Relaxed surfaces of Ac5C2Br9 (P-1)

Miller indices refer to the conventional cell with roughly a = 9.3 Å, b = 9.4 Å, c = 12.9 Å, alpha = 84.7°, beta = 85.6°, gamma = 61.3°. A slab's termination, or an adsorbate's site, needn't be the most stable one. Unless it was free, the lattice is the bulk crystal's, which may come from another functional.

A (01-1) slab (40 Ac, 72 Br and 16 C atoms), relaxed in r2SCAN with the first 42 atoms held:
128
Lattice="16.1923 0 0 -4.4006 18.1381 0 0 0 29.275" pbc="T T F"
Ac 10.478 3.827 12.418
Ac 8.278 12.896 12.418
Ac 13.775 6.19 12.504
Ac 11.575 15.259 12.504
Br 15.084 3.332 12.808
Br 12.884 12.401 12.808
Br 10.45 0.642 12.916
Br 8.25 9.711 12.916
Br 6.003 0.624 13.261
Ac 5.712 3.825 13.27
Br 3.803 9.693 13.261
Ac 3.512 12.894 13.27
Ac 1.771 3.988 13.779
Ac -0.429 13.057 13.779
Br 8.93 6.229 13.869
Br 6.73 15.298 13.869
Br 2.089 0.778 14.172
Br -0.111 9.847 14.172
Br 12.071 8.243 14.324
Br 9.87 17.312 14.324
Br 4.122 6.321 14.638
Br 1.921 15.39 14.638
Br 12.365 4.4 14.951
Br 10.164 13.469 14.951
Br 8.355 2.796 15.103
Br 6.154 11.865 15.103
Br -0.687 6.413 15.406
Br -2.887 15.482 15.406
Ac 6.472 8.654 15.496
Ac 4.272 17.723 15.496
Br 4.44 2.95 16.014
Ac 2.531 8.817 16.005
Br 2.24 12.019 16.014
Ac 0.331 17.886 16.005
Br -0.007 2.932 16.359
Br -2.207 12.001 16.359
Br 11.552 0.241 16.467
Br 9.351 9.31 16.467
Ac 10.661 6.453 16.771
Ac 8.46 15.522 16.771
Ac 13.957 8.816 16.857
Ac 11.757 17.885 16.857
Br 7.775 13.54 6.866
Br 1.664 4.005 7.735
Br 5.587 4.348 8.049
Br 11.825 8.077 8.15
Br 3.113 13.496 8.115
Br -0.101 10.161 8.397
Br 9.747 17.315 8.361
Ac 10.038 14.305 8.806
Ac 12.249 5.214 8.898
Br 5.915 17.377 9.076
Br 8.132 8.455 9.163
Ac 6.053 14.366 9.227
Br 0.568 17.451 9.19
Ac 8.126 5.498 9.444
Br 3.234 8.327 9.417
Br -3.044 14.655 9.458
Br -1.046 5.7 9.669
Br 12.627 2.331 10.138
Ac 0.252 2.806 10.123
Ac 3.394 5.253 10.06
Br 10.568 11.408 10.095
Ac -1.943 11.823 10.119
Ac 1.213 14.484 10.255
C 10.37 5.61 10.531
C 8.214 14.632 10.513
Br -3.905 17.975 10.91
Br 7.804 2.875 11.047
Br 5.606 11.912 11.045
Ac 10.523 8.168 11.138
C 11.682 5.807 11.25
Ac 1.319 10.028 11.223
Ac 8.19 17.122 11.151
C 2.321 3.203 11.338
Br 13.841 8.995 11.251
C 0.112 12.348 11.326
C 9.499 14.873 11.264
Ac 3.499 0.891 11.409
Br 6.032 6.386 11.504
Br 3.884 15.434 11.485
C 3.616 3.456 12.021
C 1.412 12.561 12.022
Br 1.229 6.729 12.243
Br -0.967 15.823 12.32
Br 7.01 5.888 16.955
Br 4.814 14.983 17.032
C 6.827 0.118 17.254
C 4.631 9.151 17.253
Br 2.159 6.278 17.79
Br 0.011 15.325 17.771
C 8.122 0.37 17.937
Ac 6.944 2.682 17.866
C 5.931 9.363 17.949
C 12.736 6.839 18.011
Br 8.394 12.717 18.024
C 10.553 15.905 18.025
Ac 14.045 4.589 18.124
Ac 4.724 11.684 18.052
Ac 11.712 13.543 18.137
Br 2.64 0.698 18.228
Br 0.437 9.799 18.23
Br 9.948 3.737 18.365
C 11.865 16.102 18.744
C 14.021 7.08 18.762
Ac 4.83 7.228 19.02
Br 14.009 1.242 19.137
Ac 10.191 0.767 19.152
Ac 7.986 9.889 19.156
Br 11.667 10.303 19.18
Ac 2.649 16.459 19.215
Br 7.088 16.012 19.606
Br 9.087 7.056 19.817
Ac -2.083 16.214 19.831
Br 2.809 13.385 19.858
Ac -0.01 7.345 20.048
Br 5.474 4.26 20.085
Br -2.089 13.257 20.112
Br 0.127 4.334 20.199
Ac 9.987 16.498 20.377
Ac 12.198 7.407 20.469
Br 12.488 4.396 20.914
Br 6.143 11.55 20.878
Br 10.41 13.634 21.125
Br 2.93 8.215 21.16
Br 0.456 17.364 21.226
Br 4.379 17.707 21.54
Br -1.733 8.171 22.409

A (10-1) slab (20 Ac, 36 Br and 8 C atoms), relaxed in r2SCAN with the first 38 atoms held:
64
Lattice="9.3908 0 0 -3.7113 15.5216 0 0 0 31.9624" pbc="T T F"
C 7.228 7.483 12.437
Ac 0.305 8.307 12.495
Br 4.476 4.581 12.587
Br -2.075 12.341 12.587
Ac 8.647 0.854 12.679
C 1.724 1.678 12.737
Ac 5.678 9.419 13.284
C 1.623 0.542 13.706
Br 1.074 5.458 13.757
Br 5.314 1.271 13.906
Ac 7.129 5.534 13.971
Br 2.537 9.884 14.206
Br 4.277 13.806 14.337
Br 0.765 13.281 14.688
Ac 2.545 2.617 14.986
Br -1.12 9.808 15.172
Br 8.427 2.698 15.291
Br 4.903 7.218 15.337
Ac -2.197 14.168 15.286
Br -0.866 6.524 16.625
Br 5.001 11.043 16.671
Ac 2.522 15.095 16.677
Br 5.157 3.933 16.791
Ac 1.492 11.124 16.976
Br 3.272 0.46 17.275
Br 5.439 15.457 17.626
Br 1.5 3.858 17.756
Ac 6.298 8.207 17.991
Br -1.277 12.471 18.056
Br 2.963 8.284 18.206
C 2.414 13.2 18.257
Ac 7.75 4.322 18.679
C 2.313 12.063 19.225
Ac 4.781 12.888 19.283
Br 6.112 1.4 19.375
Br -0.439 9.161 19.375
Ac 3.732 5.434 19.467
C 6.199 6.259 19.525
Br 6.621 8.612 7.826
Br 3.688 2.092 9.517
Br 0.38 6.431 9.877
Ac -1.892 10.517 10.006
Br -2.972 14.876 10.123
Ac 6.522 6.633 10.216
Br 0.996 10.624 10.466
Br 2.614 14.91 10.923
Br 3.827 8.097 11.064
Ac 1.757 3.595 11.232
Br 7.874 3.654 11.303
C -2.037 8.656 11.505
Ac -0.397 15.409 11.77
Ac 0.722 13.854 20.193
C 6.074 5.086 20.457
Ac 2.279 10.147 20.73
Br 5.553 10.088 20.66
Br 0.21 5.645 20.899
Br -2.289 14.353 21.039
Br 3.041 3.118 21.496
Ac 6.905 7.109 21.747
Br 3.298 14.388 21.839
Ac 5.929 3.225 21.957
Br 3.657 7.311 22.085
Br 0.349 11.649 22.445
Br 6.806 5.13 24.136

A (221) slab (30 Ac, 54 Br and 12 C atoms), relaxed in r2SCAN with the first 54 atoms held:
96
Lattice="9.5505 0 0 -4.4403 26.3094 0 0 0 31.1467" pbc="T T F"
Ac -0.19 2.716 12.297
Br 4.773 12.372 12.703
Br 7.657 9.811 12.906
Br 6.436 3.509 12.989
Br 2.408 18.951 12.975
Ac -1.676 13.015 13.223
Br 2.888 2.832 13.269
Ac 5.763 19.272 13.267
Br 2.538 22.667 13.403
Br 6.629 16.193 13.536
Ac -0.687 26.062 13.539
Ac 1.642 6.009 13.582
Br 7.109 0.073 13.83
Br 3.081 15.515 13.817
Br 1.86 9.213 13.9
Br 4.743 6.653 14.102
Ac 0.157 16.308 14.508
Br -0.933 19.509 14.705
Ac 2.278 12.695 14.849
Br -0.971 23.197 14.759
Ac 5.395 22.99 14.942
Br 8.354 6.827 14.968
C -0.05 13.888 15.015
C -0.245 12.436 15.324
Br -0.115 3.354 15.372
C 5.125 20.581 15.419
C 4.93 19.13 15.728
Ac -0.514 10.028 15.801
Br -3.474 26.191 15.775
Ac 2.602 20.323 15.894
Br 5.851 9.821 15.984
Br 5.813 13.509 16.038
Ac 4.724 16.71 16.235
Br 4.577 0.056 16.641
Br 3.02 23.804 16.843
Br 2.212 6.635 16.913
Br 1.8 17.502 16.926
Ac 7.678 0.699 17.161
Ac 5.567 6.956 17.204
Br -1.749 16.825 17.207
Br 2.342 10.351 17.34
Br 6.433 3.877 17.474
Ac -0.883 13.746 17.476
Ac -2.994 20.002 17.52
Br 2.884 3.199 17.754
Br 2.472 14.067 17.768
Br -2.777 23.207 17.837
Br 0.107 20.646 18.04
Ac -0.04 3.992 18.446
Br -1.129 7.193 18.643
Br -1.167 10.88 18.697
Ac 2.082 0.379 18.787
Ac 5.198 10.674 18.879
Br 3.718 20.82 18.905
Br 4.261 0.79 7.643
Br 1.318 8.326 8.305
Br -0.89 22.205 8.923
Br 4.71 24.411 8.873
Br 7.252 5.839 8.954
Ac 0.759 5.455 9.407
Ac -1.709 25.17 9.493
Br 1.546 2.313 9.574
Br 7.595 1.735 9.791
Ac 4.62 2.236 10.464
Br 3.704 5.514 10.622
Ac 2.543 25.229 11.023
Ac 0.567 9.029 11.142
C 0.108 26.182 11.081
C 0.014 24.736 11.417
C 0.204 6.657 11.547
Br 0.864 12.358 11.596
C -0.004 5.179 11.797
Br -3.351 22.055 11.928
Ac -0.173 22.387 11.932
Ac 7.222 6.309 12.079
Br -3.587 25.813 12.086
C -0.263 1.565 18.871
Br 5.126 17.523 19.117
C 9.093 0.096 19.169
C 4.906 8.327 19.266
C 4.741 6.911 19.64
Ac 4.416 24.036 19.796
Ac 2.326 7.996 19.932
Br 5.596 1.246 19.976
Ac 4.595 4.503 20.299
Br 1.643 5.205 20.891
Br 7.742 4.391 21.064
Br -2.418 24.369 21.053
Ac 8.507 1.35 21.304
Ac 6.224 7.982 21.536
Br 6.313 11.231 21.581
Br 2.053 1.724 21.656
Br -0.245 8.569 21.851
Br 3.212 24.906 22.424
Br 3.459 9.081 22.503
Br 5.057 5.544 23.125

A (101) slab (20 Ac, 36 Br and 8 C atoms), relaxed in r2SCAN with the first 22 atoms held:
64
Lattice="9.3908 0 0 -3.2723 14.9918 0 0 0 29.2981" pbc="T T F"
Ac 7.437 0.758 12.129
C 2.927 5.218 12.363
Br 6.518 3.987 12.49
Ac 2.406 12.211 12.577
Br 0.963 0.052 12.859
Br 4.475 0.593 13.185
Br -0.736 11.573 13.389
Ac 3.026 7.434 13.477
Br -0.31 7.272 13.637
Br 4.999 10.666 13.73
Ac 3.749 3.58 14.168
Br 0.24 3.338 14.37
Br 5.679 6.585 14.928
Br 4.043 14.081 14.928
Br 1.729 9.833 15.485
Ac -1.781 9.591 15.688
Br 6.36 2.504 16.125
Br 2.278 5.899 16.218
Ac -1.058 5.737 16.378
Br 2.704 1.598 16.466
Br -2.507 12.578 16.67
Br 1.005 13.119 16.996
Br 2.823 11.386 6.922
Br 3.034 3.322 8.09
Br -3.011 14.119 8.392
Ac 3.307 13.818 8.729
Br 2.262 6.843 9.045
Br 6.821 10.189 9.004
Br 7.561 5.774 9.276
Ac 3.815 9.945 9.396
Br 5.746 1.743 9.632
Br -0.205 2.391 10.031
Ac 4.589 5.113 10.187
Br 0.377 13.379 10.168
C 3.934 12.154 10.512
Ac 2.703 1.658 10.647
Ac 6.454 12.459 11.057
C 4.056 13.504 11.157
Ac 0.49 5.097 11.317
Br 5.268 7.918 11.412
Br 1.57 9.419 11.481
C 2.82 3.906 11.769
Ac 8.96 1.024 17.167
Br 4.811 9.281 17.31
C -0.955 7.939 17.549
Ac 3.882 12.415 17.516
Ac 1.565 8.279 18.2
C -0.862 9.285 18.168
Br 6.035 5.142 18.408
Br 0.374 3.815 18.503
C 4.044 14.63 18.606
Ac 4.912 0.725 18.694
Ac -0.728 11.553 19.086
C 7.438 0.974 19.298
Ac 6.657 7.964 19.494
Br -1.686 14.767 19.726
Br 2.224 10.895 19.825
Ac 7.46 3.192 20.411
Br 3.606 7.347 20.388
Br 5.996 11.114 20.641
Br 4.487 2.913 20.872
Ac 4.76 14.18 20.941
Br -1.148 6.193 21.475
Br 1.748 14.119 21.498

A (112) slab (20 Ac, 36 Br and 8 C atoms), relaxed in r2SCAN with the first 32 atoms held:
64
Lattice="9.5505 0 0 0.0813 19.624 0 0 0 29.7622" pbc="T T F"
C 0.261 15.661 12.651
Br 8.113 19.326 12.668
Ac 0.792 9.341 12.909
Br 3.977 9.397 13.179
Br 2.03 0.074 13.3
Ac 5.035 18.649 13.375
Br 5.085 13.059 13.584
Ac 8.186 13.886 13.556
Br 3.948 3.915 13.717
Br 7.486 8.157 13.944
Br 1.474 12.399 14.17
Ac 6.786 2.428 14.331
Br 0.337 3.255 14.303
Ac 0.468 17.289 14.512
Br 3.392 16.24 14.587
Br 1.445 6.917 14.708
Ac 4.63 6.973 14.978
C 5.16 0.653 15.237
Br 6.94 16.612 15.219
Ac 2.832 1.705 15.822
Br 7.616 11.381 15.839
Ac 4.261 10.95 15.879
Br 7.004 5.178 16.007
Br 8.847 0.339 16.281
C 5.355 1.625 16.357
Br 0.392 14.929 16.583
C 4.899 8.609 16.809
Br 1.407 9.895 16.885
Br 3.25 5.056 17.16
Ac 7.422 8.529 17.344
Br 2.719 18.477 17.327
Ac 6.074 18.908 17.288
Br 7.087 5.985 7.827
Br 8.616 15.335 7.932
Ac 0.409 5.337 8.163
Br 9.448 10.025 8.193
Br 5.446 9.504 8.907
Ac 2.462 8.62 9.465
Ac 9.296 13.009 9.748
Br 1.39 3.054 9.819
C 0.584 6.852 9.933
Br 2.6 17.086 10.178
Ac 7.675 7.735 10.369
Br 2.458 11.731 10.497
Ac 9.053 16.901 10.606
Br 4.169 6.388 10.878
C 0.654 7.748 11.085
C 0.066 14.644 11.531
Br 6.103 16.064 11.472
Br 7.892 11.117 11.717
Br 7.661 4.847 11.761
Ac 1.292 5.331 12.015
Ac 2.592 14.594 12.17
C 5.053 9.517 17.901
Br 4.415 13.288 17.94
Ac 5.574 3.221 18.261
Ac 3.13 7.843 18.639
Br 0.156 6.753 18.661
Br 2.859 2.16 19.013
Br 5.815 6.306 19.547
Ac 5.341 11.049 19.73
Br 6.731 0.846 19.807
Br 8.194 10.239 19.843
Br 3.228 9.525 21.242

A (01-1) slab (20 Ac, 36 Br and 8 C atoms), relaxed in r2SCAN with the first 22 atoms held:
64
Lattice="9.3321 0 0 3.8178 15.7358 0 0 0 28.9615" pbc="T T F"
Br 3.066 2.879 12.195
Ac 8.084 11.085 12.418
Ac 6.565 14.846 12.504
Br 9.651 15.445 12.808
Br 11.172 10.307 12.916
Br 10.141 5.981 13.261
Ac 6.962 6.453 13.27
Ac 5.874 2.662 13.779
Br 5.384 10.147 13.869
Br 9.069 2.213 14.172
Br 4.168 13.674 14.324
Br 4.161 5.496 14.638
Br 7.972 13.054 14.951
Br 8.585 8.778 15.103
Br 2.938 0.845 15.406
Ac 2.448 8.33 15.496
Ac 1.36 4.538 16.005
Br 7.512 5.01 16.014
Br 6.482 0.685 16.359
Br 11.821 11.283 16.467
Ac 5.575 11.881 16.771
Ac 4.056 15.642 16.857
Br 7.384 10.733 6.895
Br 6.374 6.254 8.122
Br 8.588 2.435 8.323
Br 4.206 13.588 8.309
Ac 7.167 13.121 8.808
Br 3.163 9.88 9.104
Ac 6.108 9.292 9.238
Br 1.929 5.15 9.377
Br 3.668 0.478 9.515
Ac 6.708 0.901 10.12
Ac 4.913 4.645 10.215
Br 10.069 12.932 10.157
C 6.376 11.446 10.531
Br 8.399 8.258 11.063
Ac 3.925 12.104 11.082
Ac 9.221 3.626 11.184
Br 0.114 0.097 11.26
C 6.456 12.744 11.276
C 6.686 3.014 11.351
Br 4.601 7.428 11.512
C 6.794 4.33 12.035
Br 5.308 8.253 17.05
C 10.88 6.653 17.275
Br 3.798 3.559 17.736
Ac 8.443 7.366 18.02
C 10.984 7.97 17.963
Br 8.261 11.133 18.096
C 5.684 13.997 18.055
Ac 8.239 14.6 18.091
Br 9.281 2.733 18.272
C 5.803 15.321 18.779
Ac 3.472 6.387 19.008
Ac 10.959 10.081 19.15
Br 11.404 13.811 19.242
Ac 2.401 1.797 19.845
Br 4.687 10.534 19.816
Br 6.433 5.838 19.883
Br 5.281 1.094 20.124
Ac 5 13.566 20.394
Br 8.959 8.654 20.912
Br 2.185 4.667 21.228
Br 7.881 13.352 21.153

A (10-2) slab (30 Ac, 54 Br and 12 C atoms), relaxed in r2SCAN with the first 61 atoms held:
96
Lattice="9.3908 0 0 0.7645 21.2172 0 0 0 34.2203" pbc="T T F"
C 2.853 3.469 12.276
Ac 3.749 13.613 12.563
Br 9.63 13.788 12.826
Br 9.728 17.839 12.866
Ac 5.22 3.502 13.348
Br 9.192 9.3 13.333
C 2.752 2.702 13.557
Ac 7.502 19.871 13.621
Ac 1.202 4.807 13.739
Br 5.68 8.916 13.834
Br 4.166 20.012 13.8
Br 6.36 15.438 13.851
Ac 2.718 9.947 14.117
Br 7.451 5.543 14.464
Br 0 0 14.627
Br 2.704 15.675 14.79
Ac 7.437 11.27 15.138
Br 3.795 5.78 15.403
Br 4.475 12.302 15.421
Br 5.989 1.205 15.455
Ac 8.953 16.41 15.516
Ac 2.653 1.346 15.633
C 7.403 18.516 15.698
Br 0.963 11.917 15.921
Ac 4.935 17.716 15.907
Br 0.427 3.378 16.389
Br 0.525 7.43 16.429
Ac 6.407 7.604 16.692
Br 1.603 18.503 16.935
C 7.303 17.748 16.979
Br 7.316 13.864 17.11
C 7.328 9.98 17.241
Br 3.638 9.225 17.285
Ac 8.225 20.125 17.528
Br 4.049 3.133 17.831
Br 4.715 20.299 17.791
Ac 9.696 10.013 18.314
Br 4.277 15.811 18.299
C 7.228 9.213 18.523
Ac 1.823 5.165 18.587
Ac 5.678 11.319 18.705
Br 0.681 0.732 18.817
Br 7.877 5.306 18.766
Br 0.765 15.427 18.8
Ac 7.194 16.458 19.082
Br 2.537 12.054 19.43
Br 4.476 6.511 19.593
Br 6.415 0.969 19.756
Ac 2.522 17.782 20.104
Br 1.074 7.717 20.42
Br 8.271 12.291 20.369
Br 8.951 18.813 20.386
Ac 3.274 1.704 20.481
Ac 7.129 7.858 20.599
C 1.724 3.81 20.663
Ac 8.647 3.01 20.872
Br 5.439 18.428 20.887
Br 4.903 9.89 21.355
Br 5.001 13.941 21.395
Ac 1.492 14.115 21.658
C 1.623 3.043 21.945
Br 5.185 11.218 7.717
Br 9.529 12.82 8.276
Br 3.434 7.643 8.71
Ac 3.101 13.114 8.675
Br 2.167 2.306 8.808
Br 7.775 9.167 9.88
Ac 3.098 4.849 10.212
Br 3.99 15.58 10.183
Ac 4.724 9.902 10.487
C 2.974 11.876 10.73
Br 5.97 5.095 10.803
Ac 0.407 11.323 10.995
Br 5.334 0.819 11.498
Ac 2.036 1.204 11.695
Br 6.527 12.132 11.949
C 2.883 11.146 11.998
Br 8.699 2.769 12.142
Br 2.434 7.239 12.176
Br 5.158 3.688 22.156
C 2.335 16.497 22.213
Br 8.105 15.534 22.342
Ac 2.487 5.383 22.422
Br 2.791 20.486 22.37
Br 8.583 5.665 22.764
Ac 4.823 16.463 23.236
Br 8 1.397 23.513
C 2.252 15.773 23.498
Ac 9.895 17.77 23.623
Ac 1.468 1.886 23.998
Br 6.919 18.695 24.221
Br 2.393 4.428 25.383
Br 3.038 18.229 25.652
Br 5.283 14.675 25.784
Ac 2.321 15.219 25.802
Br 9.015 16.362 26.312

A (10-2) slab (50 Ac, 90 Br and 20 C atoms), relaxed in r2SCAN with the first 63 atoms held:
160
Lattice="9.3908 0 0 0.7645 21.2172 0 0 0 44.1516" pbc="T T F"
C 7.328 9.98 17.241
Br 3.638 9.225 17.285
Ac 8.225 20.125 17.528
Br 4.049 3.133 17.831
Br 4.715 20.299 17.791
Ac 9.696 10.013 18.314
Br 4.277 15.811 18.299
C 7.228 9.213 18.523
Ac 1.823 5.165 18.587
Ac 5.678 11.319 18.705
Br 0.681 0.732 18.817
Br 7.877 5.306 18.766
Br 0.765 15.427 18.8
Ac 7.194 16.458 19.082
Br 2.537 12.054 19.43
Br 4.476 6.511 19.593
Br 6.415 0.969 19.756
Ac 2.522 17.782 20.104
Br 1.074 7.717 20.42
Br 8.271 12.291 20.369
Br 8.951 18.813 20.386
Ac 3.274 1.704 20.481
Ac 7.129 7.858 20.599
C 1.724 3.81 20.663
Ac 8.647 3.01 20.872
Br 5.439 18.428 20.887
Br 4.903 9.89 21.355
Br 5.001 13.941 21.395
Ac 1.492 14.115 21.658
C 1.623 3.043 21.945
Br 5.314 3.798 21.901
Br 2.401 20.376 22.076
C 2.414 16.491 22.207
Br 8.114 15.736 22.251
Ac 2.545 5.419 22.494
Br 8.427 5.593 22.757
Br 8.525 9.644 22.797
Br 7.989 1.106 23.265
Ac 4.781 16.524 23.279
C 2.313 15.724 23.488
Ac 6.298 11.676 23.553
Br 2.963 11.817 23.731
Ac 0.763 17.83 23.67
Br 4.477 0.721 23.765
Br 5.157 7.243 23.783
Ac 1.514 1.752 24.048
Br 7.012 18.565 24.396
Br 8.952 13.023 24.559
Br 1.5 7.48 24.721
Ac 6.234 3.076 25.069
Br 3.356 18.802 25.335
Br 3.272 4.107 25.352
Ac 7.75 8.215 25.447
Br 5.55 14.228 25.386
C 6.199 10.321 25.629
Ac 2.214 14.369 25.565
Ac 3.732 9.521 25.838
Br 9.15 3.723 25.853
Br 9.379 16.401 26.32
Br 9.477 20.452 26.36
Ac 5.968 20.627 26.623
C 6.099 9.554 26.91
Br 0.399 10.309 26.867
Br 5.15 11.411 7.829
Br 9.4 12.876 8.37
Br 3.384 7.779 8.782
Ac 2.969 13.202 8.784
Br 2.245 2.48 8.852
Br 7.692 9.198 9.931
Ac 3.158 4.986 10.316
Br 3.745 15.623 10.392
Ac 4.665 10.002 10.548
Br 6.06 5.224 10.76
C 2.839 11.905 10.802
Ac 9.679 11.327 11.052
Br 5.409 0.859 11.425
Ac 2.156 1.323 11.714
C 2.754 11.135 12.048
Br 6.424 12.261 12.027
Br 8.833 2.931 12.074
Br 2.209 7.274 12.218
C 3.039 3.592 12.376
Br 9.275 17.808 12.501
Ac 3.515 13.58 12.713
Br 9.606 13.84 12.913
Ac 5.451 3.474 13.24
Br 9.048 9.366 13.458
C 2.938 2.762 13.626
Ac 7.44 19.873 13.645
Br 4.219 19.896 13.669
Br 5.586 8.918 13.781
Br 6.095 15.673 13.847
Ac 1.308 4.774 13.89
Ac 2.632 9.884 14.127
Br 0.087 0.015 14.362
Br 7.529 5.56 14.463
Br 2.551 15.788 14.852
Ac 7.394 11.333 15.147
Ac 8.829 16.443 15.275
Br 6.078 1.21 15.483
Br 3.868 5.831 15.485
Br 4.433 12.283 15.54
Ac 2.743 1.307 15.587
C 7.365 18.555 15.714
Ac 4.884 17.725 15.92
Br 0.934 11.924 15.958
Br 0.459 3.28 16.456
Br 0.536 7.41 16.47
Ac 6.418 7.621 16.648
C 7.291 17.759 16.971
Br 1.568 18.553 16.957
Br 7.305 13.908 17.099
C 6.146 1.768 27.205
Br 6.107 5.597 27.183
Br 2.487 0.943 27.304
Ac 7.003 11.928 27.453
Br 3.63 16.241 27.733
Br 3.471 12.131 27.759
Ac 8.563 1.794 28.195
Br 3.073 7.639 28.241
C 6.087 0.969 28.463
Ac 1.347 18.221 28.47
Br 8.988 7.285 28.613
Br 7.385 18.312 28.715
Br 9.537 13.688 28.836
Ac 4.618 3.066 28.872
Ac 6.007 8.245 28.992
Br 1.503 3.721 29.325
Br 5.921 13.957 29.775
Br 3.993 19.45 29.889
Ac 1.389 9.711 29.97
Ac 2.765 14.724 30.253
Br 7.829 10.629 30.394
Br 7.41 3.754 30.476
C 1.173 16.805 30.498
Ac 6.808 20.885 30.514
Br 10.031 20.861 30.469
Br 4.329 10.243 30.708
Ac 8.059 16.042 30.917
Br 3.765 5.714 31.315
Ac 0.522 5.986 31.29
Br 4.156 1.698 31.684
C 1.094 16.023 31.761
C 1.23 8.358 32.021
Br 6.978 7.264 32.105
Br 1.728 12.256 32.22
Br 4.583 16.465 32.239
Ac 1.994 18.353 32.307
Br 8.103 18.665 32.73
Ac 3.677 8.334 33.109
C 1.127 7.56 33.259
Ac 8.734 9.513 33.453
Br 7.625 14.327 33.527
Ac 1.12 14.852 33.824
Br 5.782 10.494 34.1
Br 1.891 17.406 35.266
Ac 1.151 6.877 35.528
Br 1.86 9.919 35.518
Br 4.128 6.444 35.572
Br 7.846 8.005 36.075

A (112) slab (20 Ac, 36 Br and 8 C atoms), relaxed in r2SCAN with the first 27 atoms held:
64
Lattice="9.5505 0 0 0.0813 19.624 0 0 0 27.8873" pbc="T T F"
Br 7.968 11.136 11.881
Br 7.356 4.932 12.048
Ac 1.16 5.364 12.009
Ac 2.589 14.609 12.065
C 0.261 15.661 12.651
Br 8.113 19.326 12.668
Ac 0.792 9.341 12.909
Br 3.977 9.397 13.179
Br 2.03 0.074 13.3
Ac 5.035 18.649 13.375
Br 5.085 13.059 13.584
Ac 8.186 13.886 13.556
Br 3.948 3.915 13.717
Br 7.486 8.157 13.944
Br 1.474 12.399 14.17
Ac 6.786 2.428 14.331
Br 0.337 3.255 14.303
Ac 0.468 17.289 14.512
Br 3.392 16.24 14.587
Br 1.445 6.917 14.708
Ac 4.63 6.973 14.978
C 5.16 0.653 15.237
Br 6.94 16.612 15.219
Ac 2.832 1.705 15.822
Br 7.616 11.381 15.839
Ac 4.261 10.95 15.879
Br 7.004 5.178 16.007
Br 8.293 15.417 8.037
Br 6.653 5.964 8.052
Br 9.168 9.902 8.189
Ac 9.458 5.14 8.332
Br 2.627 14.001 8.885
Br 5.196 9.479 8.966
Ac 2.203 8.544 9.345
Ac 9.397 13.119 9.673
Br 0.975 2.958 10.003
C 0.326 6.784 9.959
Ac 7.496 7.842 10.445
Br 2.591 17.412 10.523
Ac 9.027 16.953 10.634
Br 2.176 11.195 10.832
Br 3.947 6.39 10.887
C 0.493 7.722 11.082
C 9.608 14.668 11.538
Br 5.323 1.468 11.578
Br 6.112 16.028 11.59
Br 8.903 0.358 16.414
C 5.376 1.657 16.36
Br 0.107 14.884 16.372
C 4.903 8.54 16.82
Br 1.459 9.929 17.066
Ac 6.064 18.994 17.249
Br 3.098 4.708 17.318
Ac 7.496 8.597 17.338
Br 2.992 18.961 17.874
C 5.045 9.45 17.961
Br 4.451 13.279 17.985
Ac 5.763 3.264 18.121
Ac 3.143 7.685 18.478
Br 0.104 6.795 18.853
Ac 5.389 11.042 19.648
Br 5.554 6.234 19.831
Br 8.242 10.371 19.846
Br 6.484 0.959 19.925

A (11-1) slab (20 Ac, 36 Br and 8 C atoms), relaxed in r2SCAN with the first 24 atoms held:
64
Lattice="9.5505 0 0 -4.5215 15.8976 0 0 0 28.6118" pbc="T T F"
C 4.964 8.583 12.12
Br -3.469 13.332 12.349
Ac -0.284 13.606 12.317
Br 1.833 6.604 12.527
Br -0.899 9.597 12.523
Br -0.026 1.579 12.649
Br 7.835 5.942 12.843
Br 5.914 2.105 13.358
Ac 4.757 6.587 13.579
Ac 5.797 10.507 13.662
Br 2.442 10.509 14.095
Br 2.09 14.474 14.195
Br -1.664 15.612 14.416
Br 2.506 3.679 14.517
Ac -0.849 3.681 14.95
Ac 0.19 7.601 15.033
Br -0.966 12.083 15.254
Br 6.663 8.246 15.769
Br 4.973 12.609 15.963
Br 5.847 4.592 16.089
Br 3.114 7.584 16.085
Ac 5.232 0.583 16.294
Br 8.417 0.856 16.263
C -0.016 5.605 16.492
Br 3.049 1.603 6.629
Br 1.991 15.644 7.633
Br 3.18 10.605 8.003
Br 4.708 7.09 8.538
Ac -0.927 15.111 8.541
Ac 4.998 2.805 8.626
Br 0.145 7.945 9.07
Br -4.03 15.085 9.141
Br 7.866 2.977 9.477
Br -1.153 12.05 9.499
Ac 5.238 11.829 9.831
C 4.539 0.977 10.111
Ac 6.91 8.014 10.46
Ac 2.866 8.801 10.564
Ac 6.994 0.266 10.791
Br 2.469 12.908 10.89
C -0.118 15.633 10.926
Br 4.251 4.536 11.069
C 5.16 9.778 11.239
Ac 3.101 1.723 12.089
Ac 1.847 12.465 16.523
C -0.212 4.41 17.373
Br 0.696 9.652 17.543
Br 2.478 1.281 17.722
C 0.544 14.453 17.686
Ac -2.047 13.922 17.821
Ac 2.081 5.387 18.048
Ac 7.588 6.174 18.151
C 0.409 13.211 18.501
Ac -0.29 2.36 18.78
Br 6.101 2.138 19.113
Br -2.918 11.211 19.134
Br 4.803 6.244 19.542
Br 4.457 15.001 19.471
Ac -0.051 11.383 19.985
Br 0.24 7.098 20.074
Ac 1.354 14.975 20.071
Br 1.768 3.583 20.609
Br -1.565 14.442 20.979
Br 1.899 12.585 21.983
